Relaxed structures from a DFT study of interstitial Cr in B4C (Cm)

They can include metastable forms and reference structures, such as a clean host or a free molecule. Learned potentials proposed many of the starting structures, and made any amorphous part.

A periodic cell (B96C24Cr, charge +4, net moment 2 μB), relaxed in r2SCAN with forces of up to 0.29 eV/Å left:
121
Lattice="-4.8622 0 8.8409 -8.7521 -5.594 -0.0004 8.7521 -5.594 0.0004" pbc="T T T"
B 0.868 -9.749 0.506
B -3.508 -6.961 0.502
B 0.872 -7.039 0.502
B 5.197 -6.923 0.499
B -3.549 -4.263 0.498
B 0.912 -4.173 0.491
B 5.249 -4.227 0.502
B 0.91 -1.429 0.497
B -1.999 -9.291 1.323
B -1.999 -7.496 1.319
B -6.337 -6.478 1.316
B 2.374 -6.507 1.323
B -6.377 -4.688 1.323
B 2.416 -4.715 1.312
B -2.093 -3.716 1.293
B -2.097 -1.877 1.292
B -0.576 -10.264 1.426
B -4.941 -7.486 1.416
B 3.788 -7.489 1.429
B -0.577 -6.521 1.423
B -0.539 -4.742 1.424
B -4.964 -3.699 1.43
B 3.812 -3.705 1.418
B -0.546 -0.85 1.427
B -3.428 -6.972 2.249
B 5.326 -4.218 2.25
B 0.95 -9.747 2.261
B -7.713 -6.987 2.288
B 0.948 -7.041 2.258
B 5.282 -6.951 2.274
B -3.467 -4.237 2.272
B 1.026 -4.214 2.281
Cr -0.538 -2.789 2.262
B -2.546 -8.391 2.77
B -6.908 -5.565 2.794
B 1.841 -5.628 2.792
B -2.594 -2.797 2.832
B -4.331 -8.392 2.885
B -8.72 -5.559 2.923
B 0.033 -5.64 2.915
B -4.389 -2.799 2.913
C 1.075 -8.394 3.086
C -3.299 -5.603 3.072
C 5.453 -5.587 3.078
C 1.136 -2.813 3.148
B -0.268 -8.394 3.577
B -4.637 -5.599 3.563
B 4.114 -5.585 3.564
C -1.611 -8.391 4.065
C -5.973 -5.583 4.076
C 2.775 -5.6 4.074
C -1.494 -2.795 4.083
B -6.691 -8.387 4.396
C -5.014 -8.387 4.388
B 1.942 -8.391 4.408
C -9.46 -5.57 4.381
B -2.446 -5.609 4.393
C -0.711 -5.621 4.372
B 6.307 -5.583 4.398
C -5.083 -2.795 4.396
B 0.109 -2.857 4.473
B -1.569 -9.743 4.929
B -1.564 -7.04 4.925
B 2.817 -6.957 4.938
B -5.909 -6.927 4.93
B 2.842 -4.257 4.928
B -5.934 -4.227 4.938
B -1.583 -4.182 4.915
B -1.569 -1.409 4.917
B -8.835 -6.484 5.713
B -0.043 -6.504 5.74
B -8.799 -4.681 5.745
B -0.092 -4.696 5.693
B -3.008 -10.284 5.839
B -4.424 -9.3 5.752
B -7.386 -7.487 5.8
B -4.422 -7.485 5.754
B 1.372 -7.479 5.833
B -3.004 -6.498 5.839
B -3.019 -4.683 5.833
B -7.382 -3.702 5.836
B -4.432 -3.698 5.76
B 1.371 -3.682 5.798
B -4.431 -1.897 5.759
B -3.015 -0.911 5.835
B -1.488 -9.764 6.677
B -5.864 -6.956 6.686
B -1.477 -7.013 6.672
B 2.883 -6.969 6.683
B -5.869 -4.215 6.683
B -1.505 -4.168 6.675
B 2.887 -4.231 6.685
B -1.501 -1.423 6.675
B -5.015 -8.391 7.202
B -9.363 -5.599 7.194
B -0.606 -5.58 7.188
B -4.995 -2.796 7.207
B -6.808 -8.389 7.309
B -11.158 -5.598 7.302
B -2.405 -5.59 7.298
B -6.796 -2.795 7.299
C -1.374 -8.386 7.498
C -5.74 -5.589 7.506
C 3.014 -5.596 7.506
C -1.357 -2.796 7.487
B -2.725 -8.392 7.962
B -7.088 -5.595 7.969
B 1.667 -5.593 7.972
B -2.701 -2.794 7.966
C -4.064 -8.394 8.483
C -8.425 -5.605 8.48
C 0.328 -5.58 8.48
C -4.04 -2.798 8.501
B -4.852 -11.181 8.807
C -7.517 -8.39 8.79
B -0.511 -8.391 8.812
C -11.871 -5.591 8.796
B -4.852 -5.604 8.806
C -3.115 -5.599 8.792
C -7.559 -2.796 8.763
B -0.496 -2.799 8.818

A periodic cell (B96C24Cr, charge +2, net moment 2 μB), relaxed in r2SCAN with forces of up to 0.21 eV/Å left:
121
Lattice="-4.8622 0 8.8409 -8.7521 -5.594 -0.0004 8.7521 -5.594 0.0004" pbc="T T T"
B 8.704 -5.563 0.001
B 0.816 -4.205 0.449
B 0.861 -9.738 0.511
B 0.865 -7.043 0.508
B 5.244 -6.956 0.526
B -3.463 -6.941 0.513
B -3.506 -4.23 0.526
B 5.291 -4.246 0.512
B 0.821 -1.39 0.451
B -1.98 -9.285 1.345
B -1.979 -7.499 1.344
B -6.376 -6.386 1.324
B 2.376 -4.802 1.315
B -2.005 -3.698 1.346
B -2.004 -1.898 1.344
B -0.574 -10.258 1.432
B -4.843 -7.465 1.44
B 3.81 -7.487 1.434
B -0.573 -6.523 1.433
B 2.377 -6.528 1.356
B -6.376 -4.659 1.351
B -0.604 -4.703 1.427
B -4.943 -3.697 1.435
B 3.91 -3.717 1.442
Cr 2.06 -2.799 1.357
B -0.602 -0.889 1.432
B 0.931 -9.746 2.281
B -7.869 -6.966 2.333
B -3.398 -6.953 2.291
B 0.932 -7.033 2.28
B 5.318 -6.968 2.278
B -3.433 -4.217 2.277
B 0.877 -4.215 2.331
B 5.354 -4.233 2.289
B -2.526 -8.39 2.802
B -6.944 -5.55 2.81
B 1.808 -5.633 2.808
B -2.556 -2.796 2.794
B -4.301 -8.39 2.944
B -8.759 -5.565 2.911
B -0.008 -5.622 2.91
B -4.353 -2.796 2.909
C 1.071 -8.39 3.107
C -3.299 -5.588 3.106
C 5.452 -5.599 3.107
C 1.089 -2.793 3.139
B -0.265 -8.39 3.598
B -4.64 -5.572 3.594
B 4.111 -5.614 3.595
B -0.271 -2.804 3.583
C -1.604 -8.39 4.094
C -5.987 -5.588 4.08
C 2.763 -5.594 4.079
C -1.606 -2.796 4.088
C -5.062 -8.388 4.404
C -9.459 -5.586 4.4
B -2.431 -5.594 4.424
C -0.707 -5.598 4.401
B -6.807 -2.796 4.42
C -5.079 -2.795 4.391
B -2.431 -0.002 4.425
B -6.79 -8.389 4.456
B 2.81 -6.954 4.944
B -5.932 -6.944 4.949
B -5.939 -4.23 4.943
B -1.559 -4.159 4.946
B 2.823 -4.239 4.947
B -1.556 -1.434 4.946
B -1.563 -9.749 4.951
B -1.56 -7.031 4.95
B -4.421 -9.294 5.764
B -4.421 -7.489 5.763
B -8.799 -6.489 5.764
B -0.051 -6.496 5.77
B -8.804 -4.691 5.766
B -0.048 -4.699 5.764
B -4.432 -3.7 5.752
B -4.431 -1.894 5.75
B -3.003 -10.278 5.852
B -7.378 -7.479 5.861
B 1.37 -7.481 5.852
B -3.002 -6.503 5.854
B -3.007 -4.681 5.852
B -7.382 -3.703 5.853
B 1.374 -3.706 5.862
B -3.005 -0.91 5.855
B -1.486 -9.76 6.694
B -5.86 -6.969 6.691
B -1.484 -7.02 6.694
B 2.884 -6.961 6.688
B -5.867 -4.223 6.687
B -1.486 -4.176 6.692
B 2.894 -4.219 6.69
B -1.484 -1.415 6.691
B -4.98 -8.391 7.205
B -9.369 -5.588 7.215
B -0.617 -5.596 7.217
B -5.003 -2.795 7.179
B -6.765 -8.391 7.323
B -11.166 -5.579 7.318
B -2.414 -5.609 7.318
B -6.79 -2.796 7.326
C -1.352 -8.39 7.518
C -5.742 -5.597 7.508
C 3.011 -5.589 7.51
C -1.301 -2.793 7.509
B -2.683 -2.815 7.834
B -2.699 -8.393 7.973
B -7.089 -5.576 7.971
B 1.664 -5.609 7.972
C -4.015 -2.799 8.449
C -4.035 -8.391 8.495
C -8.417 -5.585 8.502
C 0.336 -5.6 8.502
B -9.175 -8.39 8.811
C -7.468 -8.389 8.815
B -0.489 -8.391 8.838
B -4.91 -5.626 8.838
C -3.151 -5.644 8.792
C -11.9 -5.544 8.795
C -7.51 -2.796 8.816

A periodic cell (B96C24Cr, charge +2, net moment 4 μB), relaxed in r2SCAN with forces of up to 0.14 eV/Å left:
121
Lattice="-4.8622 0 8.8409 -8.7521 -5.594 -0.0004 8.7521 -5.594 0.0004" pbc="T T T"
B -4.376 -2.798 0
B 0.861 -9.725 0.518
B 0.864 -7.055 0.517
B 5.245 -6.954 0.528
B -3.457 -6.944 0.509
B -3.505 -4.233 0.528
B 0.801 -4.225 0.478
B 5.297 -4.242 0.508
B 0.805 -1.367 0.476
B -1.978 -9.281 1.346
B -1.978 -7.502 1.344
B -6.325 -6.349 1.331
B 2.425 -4.838 1.329
B -2.004 -3.699 1.346
Cr 2.101 -2.797 1.334
B -2.004 -1.896 1.344
B -0.578 -10.253 1.435
B 3.814 -7.493 1.439
B -4.846 -7.387 1.433
B 2.37 -6.556 1.362
B -0.578 -6.527 1.435
B -0.609 -4.718 1.43
B -6.382 -4.633 1.358
B 3.906 -3.796 1.433
B -4.939 -3.692 1.441
B -0.608 -0.873 1.433
B 0.927 -9.736 2.28
B -3.393 -6.956 2.286
B 0.927 -7.043 2.279
B 5.321 -6.965 2.28
B -7.878 -6.944 2.311
B -3.43 -4.22 2.28
B 0.87 -4.241 2.311
B 5.36 -4.231 2.284
B -2.532 -8.39 2.797
B 1.799 -5.637 2.814
B -6.952 -5.546 2.815
B -2.553 -2.795 2.796
B -4.321 -8.391 2.92
B -0.003 -5.636 2.921
B -8.753 -5.55 2.921
B -4.348 -2.796 2.913
C 1.062 -8.389 3.116
C -3.294 -5.591 3.108
C 5.457 -5.595 3.109
C 1.093 -2.795 3.1
B -0.278 -2.798 3.539
B -0.273 -8.391 3.613
B -4.64 -5.579 3.584
B 4.112 -5.608 3.585
C -1.614 -8.39 4.098
C -5.986 -5.586 4.077
C 2.765 -5.6 4.078
C -1.597 -2.795 4.086
B -6.799 -8.39 4.44
C -5.065 -8.389 4.393
C -9.46 -5.58 4.404
B -2.43 -5.594 4.427
C -0.708 -5.604 4.405
B -6.807 -2.797 4.425
C -5.078 -2.796 4.395
B -2.432 -0.001 4.428
B 2.814 -6.956 4.947
B -5.935 -6.947 4.94
B -5.936 -4.231 4.946
B -1.555 -4.16 4.946
B 2.82 -4.24 4.939
B -1.552 -1.433 4.945
B -1.567 -9.748 4.956
B -1.564 -7.033 4.955
B -4.424 -9.294 5.76
B -4.425 -7.49 5.758
B -8.8 -6.487 5.763
B -0.053 -6.499 5.774
B -8.805 -4.689 5.771
B -0.048 -4.702 5.763
B -4.429 -3.7 5.757
B -4.429 -1.895 5.756
B -3.006 -10.279 5.855
B -7.383 -7.479 5.85
B 1.372 -7.482 5.857
B -3.005 -6.502 5.856
B -3.005 -4.681 5.854
B -7.38 -3.704 5.858
B 1.369 -3.708 5.852
B -3.004 -0.911 5.857
B -1.488 -9.76 6.699
B -5.864 -6.971 6.683
B -1.487 -7.02 6.698
B 2.888 -6.961 6.692
B -5.864 -4.226 6.691
B -1.484 -4.176 6.693
B 2.89 -4.217 6.681
B -1.482 -1.416 6.692
B -4.988 -8.391 7.198
B -9.367 -5.588 7.218
B -0.616 -5.596 7.219
B -5.001 -2.796 7.189
B -6.774 -8.391 7.316
B -11.164 -5.581 7.322
B -2.413 -5.606 7.321
B -6.789 -2.797 7.331
C -1.354 -8.39 7.525
C -5.737 -5.603 7.506
C 3.015 -5.584 7.507
C -1.31 -2.795 7.508
B -2.696 -2.798 7.829
B -2.703 -8.391 7.974
B -7.084 -5.579 7.969
B 1.668 -5.607 7.969
C -4.043 -8.39 8.488
C -8.411 -5.584 8.5
C 0.341 -5.601 8.5
C -4.018 -2.795 8.475
B -4.897 -11.14 8.831
B -9.202 -8.391 8.829
C -7.477 -8.389 8.811
B -4.895 -5.642 8.828
C -3.155 -5.637 8.798
C -11.906 -5.548 8.799
C -7.508 -2.796 8.82

A periodic cell (B96C24Cr), relaxed in r2SCAN with forces of up to 0.28 eV/Å left:
121
Lattice="-4.8622 0 8.8409 -8.7521 -5.594 -0.0004 8.7521 -5.594 0.0004" pbc="T T T"
B -4.374 -8.381 0.009
B 0.004 -5.599 0.007
B 0.873 -9.749 0.516
B 0.877 -7.031 0.526
B -3.506 -6.943 0.535
B 5.282 -6.939 0.468
B -3.51 -4.229 0.493
B 0.875 -4.152 0.531
B 5.259 -4.222 0.524
B 0.883 -1.422 0.533
B -1.995 -9.28 1.345
B 3.809 -7.437 1.326
B 2.38 -6.479 1.334
B -6.372 -4.691 1.328
B 2.383 -4.682 1.349
B -1.999 -3.687 1.316
B -1.985 -1.881 1.308
B -0.575 -10.272 1.416
B -4.945 -7.47 1.442
B -1.997 -7.479 1.352
B -6.365 -6.488 1.354
B -0.566 -6.498 1.438
B -0.573 -4.682 1.428
B -4.959 -3.689 1.357
B 3.809 -3.695 1.435
B -0.568 -0.897 1.417
B 5.33 -6.922 2.194
B -3.444 -4.224 2.221
B 0.94 -9.764 2.262
B 0.951 -7.015 2.272
B -3.436 -6.944 2.291
B 0.938 -4.165 2.278
B 5.319 -4.203 2.273
B 0.938 -1.415 2.273
B -2.569 -2.754 2.731
B -4.479 -2.661 2.743
B -2.56 -8.378 2.792
B -6.936 -5.591 2.794
B 1.824 -5.585 2.791
B -4.355 -8.371 2.906
B -8.732 -5.593 2.884
B 0.028 -5.595 2.904
C 1.047 -8.389 3.085
C -3.325 -5.573 3.113
C 5.438 -5.59 3.079
C 1.043 -2.787 3.113
B -0.288 -8.409 3.56
B 4.096 -5.577 3.569
B -0.31 -2.839 3.575
B -4.647 -5.328 3.761
C -1.614 -8.408 4.084
C -6.039 -5.618 4.086
C 2.761 -5.557 4.084
C -1.652 -2.811 4.088
C -5.182 -2.599 4.162
B -6.815 -8.384 4.426
C -5.077 -8.379 4.392
B 1.929 -8.388 4.399
C -9.449 -5.604 4.376
B -2.413 -5.644 4.435
C -0.687 -5.605 4.402
Cr -3.642 -3.722 4.378
B -2.44 -0.013 4.403
B -1.559 -9.771 4.933
B -5.941 -6.946 4.942
B 2.794 -6.929 4.917
B -5.852 -4.255 4.932
B 2.822 -4.213 4.943
B -1.546 -1.43 4.937
B -1.527 -7.065 4.952
B -1.529 -4.191 4.996
B -8.785 -4.713 5.742
B -4.397 -1.98 5.718
B -3.004 -10.292 5.841
B -4.421 -9.292 5.759
B -4.421 -7.498 5.761
B 1.396 -7.488 5.838
B -8.794 -6.51 5.762
B -0.021 -6.515 5.774
B -0.01 -4.713 5.775
B -7.344 -3.718 5.829
B -3.005 -0.925 5.842
B -7.373 -7.493 5.863
B -2.956 -6.571 5.875
B 1.391 -3.707 5.862
B -2.927 -4.803 6.005
B -4.379 -3.852 6.085
B -1.478 -9.786 6.672
B -1.45 -7.052 6.692
B -5.859 -6.978 6.695
B -1.415 -4.204 6.735
B 2.907 -4.224 6.69
B -5.809 -1.387 6.657
B -1.485 -1.438 6.685
B -5.898 -4.239 6.752
B -4.977 -8.393 7.21
B -9.365 -5.608 7.198
B -0.555 -5.612 7.216
B -6.775 -8.398 7.332
B -11.161 -5.605 7.314
B -6.777 -2.8 7.32
B -5.014 -2.807 7.272
B -2.358 -5.635 7.373
C -1.338 -8.419 7.488
C 3.06 -5.613 7.487
C -1.354 -2.81 7.525
C -5.748 -5.63 7.553
B -2.68 -8.403 7.978
B -7.089 -5.616 8.012
B 1.718 -5.593 7.957
B -2.694 -2.79 8.018
C -4.019 -8.386 8.495
C -8.432 -5.593 8.494
C 0.391 -5.572 8.487
C -4.033 -2.781 8.528
B -4.856 -11.186 8.827
C -7.505 -8.384 8.82
B -0.47 -8.391 8.789
C -11.88 -5.592 8.81
C -3.124 -5.593 8.827
C -7.503 -2.781 8.783

A periodic cell (B96C24Cr, net moment 2 μB), relaxed in r2SCAN with forces of up to 0.15 eV/Å left:
121
Lattice="-4.8622 0 8.8409 -8.7521 -5.594 -0.0004 8.7521 -5.594 0.0004" pbc="T T T"
B -4.376 -8.38 0.008
B 0.008 -5.596 0.004
B 0.872 -9.751 0.518
B 0.881 -7.029 0.526
B -3.506 -6.942 0.534
B 5.277 -6.941 0.466
B -3.51 -4.228 0.486
B 0.88 -4.151 0.533
B 5.262 -4.221 0.522
B 0.881 -1.424 0.541
B -1.994 -9.279 1.346
B 3.81 -7.433 1.322
B 2.383 -6.479 1.335
B -6.374 -4.692 1.336
B -1.988 -3.691 1.307
B -1.986 -1.877 1.306
B -0.577 -10.274 1.417
B -4.947 -7.471 1.441
B -1.995 -7.479 1.353
B -6.367 -6.487 1.359
B -0.563 -6.498 1.436
B -0.565 -4.684 1.427
B 2.388 -4.684 1.35
B -4.952 -3.692 1.364
B 3.812 -3.696 1.432
B -0.569 -0.897 1.422
B 5.334 -6.926 2.198
B -3.422 -4.222 2.202
B 0.936 -9.763 2.264
B 0.955 -7.016 2.273
B -3.435 -6.947 2.29
B 0.945 -4.168 2.277
B 5.32 -4.205 2.273
B 0.938 -1.414 2.278
B -2.544 -2.761 2.723
B -4.487 -2.647 2.75
B -2.56 -8.379 2.792
B -6.945 -5.59 2.8
B 1.828 -5.587 2.793
B -4.357 -8.374 2.906
B -8.738 -5.589 2.889
B 0.033 -5.596 2.9
C 1.046 -8.389 3.088
C -3.333 -5.574 3.114
C 5.436 -5.592 3.08
C 1.067 -2.793 3.105
B -0.29 -8.412 3.562
B 4.095 -5.585 3.578
B -0.28 -2.806 3.571
B -4.678 -5.342 3.722
C -1.617 -8.407 4.086
C -6.056 -5.627 4.096
C 2.76 -5.554 4.09
C -1.62 -2.793 4.08
C -5.204 -2.58 4.154
Cr -3.649 -3.761 4.343
B -6.809 -8.386 4.427
C -5.074 -8.38 4.396
B 1.929 -8.4 4.405
C -9.451 -5.597 4.383
B -2.394 -5.636 4.432
C -0.682 -5.602 4.398
B -2.443 -0.014 4.407
B -1.566 -9.77 4.936
B -5.943 -6.953 4.943
B 2.8 -6.932 4.913
B -5.872 -4.268 4.947
B 2.822 -4.213 4.945
B -1.543 -1.426 4.938
B -1.53 -7.063 4.953
B -1.514 -4.179 4.985
B -4.388 -2.009 5.705
B -3.01 -10.295 5.844
B -4.422 -9.291 5.762
B -4.421 -7.495 5.763
B 1.394 -7.49 5.846
B -8.794 -6.502 5.763
B -0.021 -6.51 5.769
B -8.797 -4.702 5.75
B -0.012 -4.707 5.778
B -7.365 -3.71 5.837
B -3.006 -0.931 5.843
B -7.374 -7.493 5.863
B -2.961 -6.555 5.87
B 1.391 -3.708 5.862
B -2.931 -4.787 6.023
B -4.394 -3.867 6.092
B -1.488 -9.784 6.676
B -5.861 -6.981 6.697
B -1.449 -7.045 6.695
B -5.915 -4.242 6.743
B -1.419 -4.197 6.731
B 2.906 -4.226 6.69
B -5.81 -1.394 6.657
B -1.486 -1.435 6.686
B -4.979 -8.395 7.213
B -9.369 -5.603 7.199
B -0.559 -5.614 7.218
B -6.777 -8.401 7.333
B -11.165 -5.605 7.317
B -6.779 -2.794 7.315
B -5 -2.82 7.27
B -2.349 -5.639 7.38
C -1.347 -8.414 7.491
C 3.066 -5.616 7.488
C -1.359 -2.808 7.524
C -5.744 -5.631 7.55
B -2.688 -8.403 7.984
B -7.088 -5.614 7.996
B 1.723 -5.595 7.955
B -2.707 -2.792 8.005
C -4.024 -8.386 8.5
C -8.43 -5.594 8.49
C 0.394 -5.572 8.485
C -4.037 -2.776 8.539
C -7.502 -8.381 8.821
B -0.472 -8.386 8.789
C -11.88 -5.595 8.815
C -3.118 -5.592 8.83
C -7.498 -2.783 8.782
B -4.854 -0.001 8.831

A periodic cell (B96C24Cr, net moment 4 μB), relaxed in r2SCAN with forces of up to 0.12 eV/Å left:
121
Lattice="-4.8622 0 8.8409 -8.7521 -5.594 -0.0004 8.7521 -5.594 0.0004" pbc="T T T"
B 0.861 -9.734 0.514
B -3.45 -6.952 0.493
B 0.866 -7.047 0.512
B 5.243 -6.953 0.522
B -3.508 -4.233 0.52
B 0.8 -4.175 0.508
B 5.303 -4.235 0.493
B 0.803 -1.417 0.51
B -1.966 -9.281 1.339
B -1.965 -7.502 1.338
B 2.369 -6.544 1.348
B -6.324 -6.357 1.31
B 2.428 -4.828 1.298
B -6.384 -4.642 1.347
B -2.009 -3.701 1.345
B -2.008 -1.895 1.343
B -0.575 -10.258 1.426
B 3.804 -7.491 1.429
B -4.827 -7.365 1.414
B -0.574 -6.521 1.427
B -0.612 -4.722 1.431
B 3.926 -3.819 1.415
B -4.948 -3.693 1.431
B -0.611 -0.87 1.435
Cr 2.178 -2.798 1.477
B -3.382 -9.824 2.274
B 0.928 -9.74 2.27
B -3.382 -6.958 2.275
B 0.93 -7.038 2.268
B 5.312 -6.966 2.273
B -3.44 -4.22 2.271
B 0.855 -4.229 2.3
B 0.859 -1.36 2.304
B -2.523 -8.39 2.79
B -6.955 -5.555 2.797
B 1.798 -5.628 2.794
B -2.573 -2.796 2.792
B -4.323 -8.39 2.89
B -8.751 -5.558 2.916
B 0.002 -5.629 2.914
B -4.361 -2.796 2.902
C 1.067 -8.388 3.101
C -3.291 -5.591 3.103
C 5.462 -5.596 3.104
C 1.027 -2.795 3.15
B -0.27 -8.391 3.588
B -4.641 -5.589 3.562
B 4.111 -5.597 3.563
B -0.32 -2.8 3.591
C -1.604 -8.391 4.095
C -5.985 -5.586 4.067
C 2.767 -5.597 4.066
C -1.648 -2.795 4.094
B -6.813 -8.39 4.444
C -5.069 -8.387 4.381
B 1.942 -8.39 4.416
C -9.459 -5.579 4.401
B -2.431 -5.591 4.428
C -0.707 -5.606 4.399
C -5.079 -2.795 4.392
B -2.432 -0.004 4.429
B -1.56 -7.031 4.948
B 2.817 -6.956 4.939
B -5.936 -6.949 4.933
B -5.932 -4.228 4.94
B 2.819 -4.236 4.932
B -1.565 -9.75 4.95
B -1.567 -4.157 4.956
B -1.566 -1.437 4.957
B -4.422 -9.292 5.75
B -4.422 -7.491 5.748
B -3.004 -10.28 5.849
B 1.366 -7.481 5.843
B -8.811 -6.495 5.766
B -3.002 -6.502 5.848
B -0.054 -6.495 5.763
B -8.808 -4.694 5.761
B -0.056 -4.696 5.764
B -7.385 -3.704 5.845
B -4.425 -3.695 5.767
B -4.426 -1.898 5.764
B -7.379 -7.478 5.856
B -3.006 -4.684 5.857
B 1.374 -3.707 5.858
B -3.006 -0.908 5.861
B -1.491 -9.766 6.694
B -5.857 -6.967 6.678
B -1.488 -7.016 6.691
B 2.883 -6.968 6.684
B -5.867 -4.216 6.684
B -1.49 -4.157 6.7
B 2.897 -4.219 6.678
B -1.491 -1.439 6.7
B -4.98 -8.389 7.19
B -9.369 -5.596 7.207
B -0.616 -5.591 7.207
B -5.001 -2.793 7.202
B -6.759 -8.39 7.318
B -11.166 -5.593 7.316
B -2.413 -5.597 7.315
B -6.793 -2.795 7.313
C -1.356 -8.39 7.517
C -5.73 -5.598 7.503
C 3.024 -5.587 7.504
C -1.352 -2.797 7.503
B -2.702 -8.391 7.976
B -7.075 -5.575 7.964
B 1.679 -5.611 7.965
B -2.602 -2.816 8.293
C -4.042 -8.39 8.484
C -8.404 -5.581 8.487
C 0.35 -5.605 8.487
C -4.079 -2.795 8.476
B -4.877 -11.169 8.829
B -9.203 -8.392 8.801
C -7.45 -8.388 8.807
B -0.488 -8.391 8.836
C -11.906 -5.556 8.797
B -4.877 -5.612 8.828
C -3.153 -5.633 8.794
C -7.511 -2.795 8.812

A periodic cell (B96C24Cr, charge -2), relaxed in r2SCAN with forces of up to 0.25 eV/Å left:
121
Lattice="-4.8622 0 8.8409 -8.7521 -5.594 -0.0004 8.7521 -5.594 0.0004" pbc="T T T"
B -0.026 -11.169 0
C -2.645 -8.393 0.003
B 4.37 -8.391 0.007
B -0.026 -5.612 0
B 4.082 -2.795 0.103
B 0.838 -9.731 0.516
B -3.482 -6.987 0.511
B 0.843 -7.049 0.517
B 5.242 -6.952 0.526
B -3.507 -4.236 0.524
B 0.816 -4.17 0.52
B 5.27 -4.203 0.517
B 0.818 -1.423 0.522
B -1.985 -9.272 1.334
B -1.986 -7.506 1.332
B -2.006 -3.697 1.329
B -2.007 -1.898 1.328
B -0.601 -10.26 1.43
B 2.328 -6.582 1.376
B -0.6 -6.519 1.433
B -6.385 -6.313 1.375
B 2.367 -4.872 1.373
B -0.603 -4.702 1.429
B -6.427 -4.605 1.374
Cr 2.35 -2.795 1.383
B -0.603 -0.889 1.43
B 3.803 -7.492 1.453
B -4.95 -3.693 1.453
B -4.894 -7.096 1.602
B 3.858 -4.095 1.612
B 0.882 -9.731 2.283
B -7.842 -6.974 2.293
B 0.885 -7.049 2.284
B 5.328 -6.958 2.279
B -3.341 -6.903 2.282
B 5.416 -4.284 2.285
B -3.422 -4.228 2.277
B 0.909 -4.212 2.294
B -2.578 -8.39 2.79
B 1.737 -5.658 2.841
B -7.015 -5.527 2.839
B -2.553 -2.796 2.788
B -4.443 -8.39 2.882
B -8.773 -5.566 2.916
B -0.021 -5.622 2.917
B -4.332 -2.796 2.912
C 1.047 -8.39 3.135
B -4.68 -5.836 3.122
C -3.227 -5.57 3.112
C 5.524 -5.615 3.112
B 4.069 -5.344 3.12
C 1.091 -2.796 3.119
B -0.3 -8.39 3.591
B -0.259 -2.799 3.562
C -5.924 -5.604 3.997
C 2.826 -5.581 4
C -1.641 -8.391 4.091
C -1.595 -2.796 4.082
C -5.078 -8.387 4.411
C -9.467 -5.578 4.404
B -2.451 -5.578 4.443
C -0.716 -5.606 4.404
B -6.77 -2.796 4.412
C -5.046 -2.794 4.387
B -2.451 -0.018 4.441
B -6.803 -8.391 4.451
B -5.928 -6.932 4.916
B 2.879 -6.924 4.899
B -5.869 -4.26 4.896
B 2.826 -4.254 4.916
B -1.568 -9.752 4.952
B -1.565 -7.029 4.951
B -1.55 -4.163 4.955
B -1.551 -1.431 4.954
B -4.431 -9.295 5.765
B -7.38 -7.471 5.847
B -4.43 -7.488 5.761
B 1.412 -7.478 5.826
B -8.801 -6.478 5.759
B -0.039 -6.509 5.762
B -8.793 -4.681 5.76
B -0.046 -4.713 5.759
B -7.34 -3.709 5.826
B -4.397 -3.699 5.765
B -4.397 -1.898 5.761
B -3.006 -10.283 5.855
B -3.005 -6.498 5.859
B -2.992 -4.682 5.866
B 1.373 -3.713 5.851
B -2.994 -0.908 5.866
B -1.486 -9.766 6.697
B -5.872 -6.963 6.679
B -1.483 -7.017 6.696
B 2.916 -6.967 6.674
B -5.836 -4.221 6.674
B -1.467 -4.162 6.695
B 2.882 -4.223 6.679
B -1.469 -1.431 6.691
B -5.009 -8.389 7.196
B -9.359 -5.59 7.208
B -0.604 -5.598 7.208
B -4.939 -2.797 7.213
B -6.806 -8.391 7.329
B -11.163 -5.591 7.325
B -2.408 -5.596 7.327
B -6.759 -2.798 7.303
C -1.304 -2.794 7.44
C -1.371 -8.391 7.53
C -5.741 -5.595 7.512
C 3.011 -5.594 7.511
B -2.723 -8.389 7.98
B -7.08 -5.593 8.005
B 1.673 -5.6 8.005
B -2.482 -2.792 8.313
C -4.065 -8.389 8.484
C -8.416 -5.59 8.5
C 0.339 -5.596 8.503
C -4 -2.795 8.524
C -3.163 -5.646 8.81
C -11.915 -5.537 8.81
C -7.508 -2.794 8.8
